Relaxed surfaces of TiGeSb (P4/nmm)

Miller indices refer to the conventional cell with roughly a = 3.7 Å, c = 8.2 Å. A slab's termination, or an adsorbate's site, needn't be the most stable one. Unless it was free, the lattice is the bulk crystal's, which may come from another functional.

A (001) slab (4 Ge, 4 Sb and 4 Ti atoms), relaxed in r2SCAN+rVV10:
12
Lattice="3.6876 0 0 0 3.6876 0 0 0 29.2277" pbc="T T F"
Sb 2.766 2.766 7.454
Ti 0.922 0.922 8.445
Ge 2.766 0.922 10.521
Ge 0.922 2.766 10.521
Ti 2.766 2.766 12.522
Sb 0.922 0.922 13.658
Sb 2.766 2.766 15.569
Ti 0.922 0.922 16.706
Ge 2.766 0.922 18.707
Ge 0.922 2.766 18.707
Ti 2.766 2.766 20.783
Sb 0.922 0.922 21.774

A (113) slab (12 Ge, 12 Sb and 12 Ti atoms), relaxed in r2SCAN+rVV10:
36
Lattice="5.215 0 0 2.6075 11.3446 0 0 0 26.6059" pbc="T T F"
Sb 5.215 3.38 7.399
Ti 2.608 3.425 8.364
Ge 3.903 5.894 8.613
Ge 6.527 5.894 8.613
Sb 5.215 9.034 8.886
Sb 2.608 0.811 9.176
Ti 2.608 8.187 9.153
Ti 5.215 1.875 9.983
Ge 1.313 4.175 10.567
Ge 3.902 4.175 10.567
Sb 2.608 10.483 10.942
Ti 5.215 6.483 10.995
Sb 2.608 7.268 11.679
Ti 5.215 11.323 11.856
Ge 1.3 2.353 12.391
Ge 3.915 2.353 12.391
Ti 2.608 4.705 12.938
Sb 5.215 8.695 12.932
Sb 5.215 5.561 13.674
Ti 2.608 9.551 13.667
Ge 1.307 0.558 14.214
Ge 3.908 0.558 14.214
Ti 5.215 2.933 14.75
Sb 2.608 6.988 14.926
Ti 5.215 7.773 15.611
Sb 2.608 3.773 15.663
Ge 3.902 10.081 16.039
Ge 6.528 10.081 16.039
Ti 2.608 1.037 16.623
Sb 5.215 2.1 17.43
Ti 2.608 6.069 17.453
Sb 5.215 5.222 17.72
Ge 3.903 8.362 17.993
Ge 6.527 8.362 17.993
Ti 2.608 10.831 18.242
Sb 5.215 10.876 19.207

A (112) slab (10 Ge, 10 Sb and 10 Ti atoms), relaxed in r2SCAN+rVV10:
30
Lattice="5.215 0 0 0 9.7316 0 0 0 24.6867" pbc="T T F"
Sb 0 3.991 7.282
Ge 1.315 6.877 7.927
Ge 3.9 6.877 7.927
Sb 0 0.369 8.071
Ti 2.608 4.491 8.111
Ti 2.608 9.247 8.126
Sb 2.608 2.11 9.469
Ti 0 3.166 10.064
Ge 1.312 5.564 10.185
Ge 3.903 5.564 10.185
Ti 0 7.942 10.166
Sb 2.608 8.791 10.756
Sb 0 0.764 11.674
Ti 2.608 1.728 12.261
Ge 1.296 4.142 12.343
Ge 3.919 4.142 12.343
Ti 2.608 6.557 12.425
Sb 0 7.521 13.012
Sb 2.608 9.226 13.931
Ti 0 0.342 14.521
Ge 1.312 2.721 14.502
Ge 3.903 2.721 14.502
Ti 0 5.118 14.623
Sb 2.608 6.175 15.218
Ti 2.608 3.793 16.576
Sb 0 7.916 16.615
Ti 2.608 8.769 16.56
Ge 1.315 1.407 16.76
Ge 3.9 1.407 16.76
Sb 0 4.294 17.404
